Relaxed structures: Cu10Sn3 with Ag on 10 of 20 Cu sites and Zn on 3 of 6 Sn sites

The cell and atoms relaxed within their starting symmetry. The learned potential PET-MAD chose the sites of any additives.

The crystal (Ag10Cu10Sn3Zn3), relaxed in r2SCAN:
26
Lattice="7.4134 -0.0052 -0.2382 -3.7119 6.6658 0.1088 -0.2573 -0.0119 8.1322" pbc="T T T"
Cu 0.022 4.294 0.184
Cu 1.361 2.266 0.55
Ag 1.187 6.561 0.885
Ag -2.508 4.492 1.034
Zn -1.053 2.229 1.547
Zn 2.389 0.177 1.664
Zn 2.359 4.257 1.704
Cu 3.905 2.218 2.171
Ag 3.473 6.552 2.604
Ag -0.257 4.551 2.854
Ag 1.376 2.197 3.166
Cu 4.582 0.209 3.369
Cu 4.549 4.24 3.394
Ag -1.239 2.218 4.318
Ag 2.145 4.655 4.448
Ag -1.584 6.467 4.574
Cu 3.589 2.22 4.748
Cu -0.218 4.432 5.792
Sn 4.838 0.098 6.001
Sn 1.113 2.086 6.034
Sn 4.562 4.486 6.046
Cu -1.318 2.399 7.104
Cu 2.039 4.447 7.279
Cu -1.309 6.404 7.374
Ag 3.545 2.189 7.65
Ag -0.19 0.092 7.911
